Relaxed structures from a DFT study of AlMeCl2 adsorbed on Si0.5Ge0.5(100)-(2×1), with one H on each dimer atom

They can include metastable forms and reference structures, such as a clean host or a free molecule. Learned potentials proposed many of the starting structures, and made any amorphous part.

A slab (AlCCl2Ge28H27Si28), relaxed in r2SCAN+rVV10 with the first 32 atoms held:
87
Lattice="11.0667 0 0 0 11.0667 0 0 0 32" pbc="T T F"
H 3.598 0.842 5.015
H 9.121 0.841 5.006
H 4.704 1.916 5.021
H 10.257 1.954 5.036
H 0.807 3.582 5.037
H 6.372 3.599 5.017
H 1.93 4.685 5.029
H 7.483 4.721 5.046
H 9.133 6.326 5.044
H 3.584 6.371 5
H 4.724 7.489 5.036
H 10.237 7.505 5.044
H 0.831 9.102 5.049
H 6.342 9.119 5.042
H 1.928 10.234 5.017
H 7.467 10.225 5.018
Ge 2.767 0 5.959
Ge 8.3 0 5.959
Si 0 2.767 5.959
Ge 5.533 2.767 5.959
Ge 2.767 5.533 5.959
Si 8.3 5.533 5.959
Si 0 8.3 5.959
Si 5.533 8.3 5.959
Si 1.383 1.383 7.343
Ge 6.917 1.383 7.343
Si 4.15 4.15 7.343
Ge 9.683 4.15 7.343
Si 1.383 6.917 7.343
Si 6.917 6.917 7.343
Ge 4.15 9.683 7.343
Ge 9.683 9.683 7.343
Si 2.724 2.805 8.673
Si 0.049 5.51 8.702
Ge 5.534 5.534 8.722
Ge 2.751 8.281 8.742
Si 8.26 8.303 8.686
Si 5.551 11.047 8.714
Ge 11.064 0.046 8.762
Ge 8.334 2.739 8.788
Ge 4.114 1.38 9.983
Ge 9.668 6.903 9.985
Si 1.362 4.119 10.132
Si 6.936 4.163 10.061
Si 1.393 9.704 10.06
Si 9.716 1.399 10.236
Ge 4.161 6.921 10.219
Ge 6.915 9.672 10.165
Ge 5.534 2.772 11.36
Si 8.282 5.547 11.357
Ge 11.045 8.331 11.366
Si 2.763 11.062 11.362
Si 0.044 2.751 11.594
Ge 2.718 5.488 11.599
Si 5.542 8.317 11.626
Ge 8.357 11.051 11.646
Si 6.993 6.861 12.829
Si 4.087 9.774 12.824
Si 1.458 1.277 12.851
Ge 6.809 1.4 12.931
Ge 4.202 4.068 12.929
Ge 9.665 4.259 12.857
Ge 1.284 6.98 12.911
Si 9.791 9.609 12.938
Ge 7.72 3.371 14.033
Si 4.977 0.448 14.125
Si 6.015 5.122 14.077
Ge 8.793 7.789 14.13
Ge 2.289 8.849 14.102
Si 0.542 10.557 14.093
Ge 3.259 2.179 14.158
Si 10.527 6.074 14.15
H 5.322 0.029 15.511
H 5.727 5.479 15.496
H 10.872 5.695 15.547
H 2.698 8.496 15.54
H 0.261 10.902 15.507
H 2.871 2.538 15.596
H 8.014 3.147 15.595
H 8.354 8.133 15.557
Cl 8.411 0.178 16.115
Cl 10.946 2.685 16.135
Al 8.99 2.125 16.753
C 8.287 2.821 18.413
H 7.212 2.65 18.5
H 8.473 3.893 18.509
H 8.768 2.326 19.262

A slab (AlCCl2Ge28H27Si28), relaxed in r2SCAN+rVV10 with the first 32 atoms held:
87
Lattice="11.0667 0 0 0 11.0667 0 0 0 32" pbc="T T F"
H 3.598 0.842 5.015
H 9.121 0.841 5.006
H 4.704 1.916 5.021
H 10.257 1.954 5.036
H 0.807 3.582 5.037
H 6.372 3.599 5.017
H 1.93 4.685 5.029
H 7.483 4.721 5.046
H 9.133 6.326 5.044
H 3.584 6.371 5
H 4.724 7.489 5.036
H 10.237 7.505 5.044
H 0.831 9.102 5.049
H 6.342 9.119 5.042
H 1.928 10.234 5.017
H 7.467 10.225 5.018
Ge 2.767 0 5.959
Ge 8.3 0 5.959
Si 0 2.767 5.959
Ge 5.533 2.767 5.959
Ge 2.767 5.533 5.959
Si 8.3 5.533 5.959
Si 0 8.3 5.959
Si 5.533 8.3 5.959
Si 1.383 1.383 7.343
Ge 6.917 1.383 7.343
Si 4.15 4.15 7.343
Ge 9.683 4.15 7.343
Si 1.383 6.917 7.343
Si 6.917 6.917 7.343
Ge 4.15 9.683 7.343
Ge 9.683 9.683 7.343
Si 2.729 2.806 8.673
Si 0.051 5.513 8.703
Ge 5.533 5.532 8.722
Ge 2.752 8.277 8.743
Si 8.258 8.306 8.686
Si 5.552 11.048 8.715
Ge 11.061 0.044 8.759
Ge 8.331 2.739 8.788
Ge 4.121 1.384 9.987
Ge 9.669 6.909 9.981
Si 1.373 4.127 10.13
Si 6.93 4.158 10.063
Si 1.39 9.7 10.054
Si 9.709 1.393 10.231
Ge 4.163 6.917 10.222
Ge 6.91 9.669 10.17
Si 8.275 5.556 11.342
Si 2.764 11.057 11.346
Ge 5.537 2.77 11.382
Ge 11.047 8.331 11.372
Si 0.048 2.752 11.565
Ge 2.73 5.489 11.618
Si 5.538 8.311 11.634
Ge 8.347 11.049 11.652
Si 1.461 1.282 12.82
Ge 9.665 4.258 12.808
Si 6.993 6.85 12.838
Si 4.077 9.777 12.819
Ge 1.288 6.986 12.925
Si 9.785 9.607 12.941
Ge 6.806 1.393 12.957
Ge 4.214 4.068 12.962
Ge 7.757 3.362 14.037
Si 4.96 0.435 14.14
Si 6.043 5.109 14.111
Si 10.525 6.052 14.133
Ge 8.796 7.777 14.135
Ge 2.276 8.873 14.115
Si 0.525 10.589 14.084
Ge 3.244 2.171 14.163
H 8.312 3.128 15.523
H 5.762 5.495 15.522
H 10.859 5.618 15.521
H 0.222 11.004 15.481
H 5.277 11.026 15.509
H 2.791 2.518 15.586
H 8.365 8.114 15.566
H 2.688 8.53 15.555
Cl 8.271 0.143 16.173
Al 7.86 2.077 16.965
Cl 5.789 2.54 17.086
H 10.138 2.72 17.895
C 9.105 2.849 18.225
H 8.921 3.915 18.373
H 9.008 2.36 19.199
